Computed properties of In3Sb2Te (P63/mmc)

In3Sb2Te was derived from Sc3Sb2Te (P63/mmc; itself a constructed crystal) by replacing Sc by In.

The geometry is from r2SCAN (VASP, 500 eV cutoff) under symmetry constraints. Values from PBEsol (VASP) and the machine-learned potential PET-MAD-S 1.6 follow a separate relaxation.

Computing times, on virtual CPUs of a shared Intel Xeon server
Method | k-points | One run
r2SCAN (VASP) | 9×9×2 | 3.2 min on 8 CPUs
PBEsol (VASP) | 9×9×2 | 2.5 min on 4 CPUs
PET-MAD-S 1.6 | n/a | under 1 s on 1 CPU
One run is the wall time to compute the 12-atom cell from scratch, at fixed geometry with those k-points, plus any analysis of its bands, orbitals and charges, which differs between methods.

The density of states is a broadened average over interpolated bands, and can be 20% or more from the value at the Fermi level itself.

The crystal is hexagonal, P63/mmc (No. 194), with a = 4.301 Å, c = 21.683 Å. Its sites are In 2a (0, 0, 0), 4f (1/3, 2/3, 0.1602); Sb 4f (2/3, 1/3, 0.0807); Te 2b (0, 0, 1/4).

Property | Method and value
Formation energy (eV/atom) | r2SCAN gives −0.168, PBEsol gives −0.091, PET-MAD-S 1.6 gives −0.161
Volume per atom (Å³) | r2SCAN gives 28.94, PBEsol gives 28.11, PET-MAD-S 1.6 gives 28.85
Bulk modulus (GPa) | PET-MAD-S 1.6 gives 49
Density of states within 0.4 eV of E_F (states/eV per atom) | r2SCAN gives 0.42, PBEsol gives 0.45

It has no band gap in r2SCAN.

At 0 K, PET-MAD-S 1.6 finds no imaginary vibration in a supercell of 48 atoms.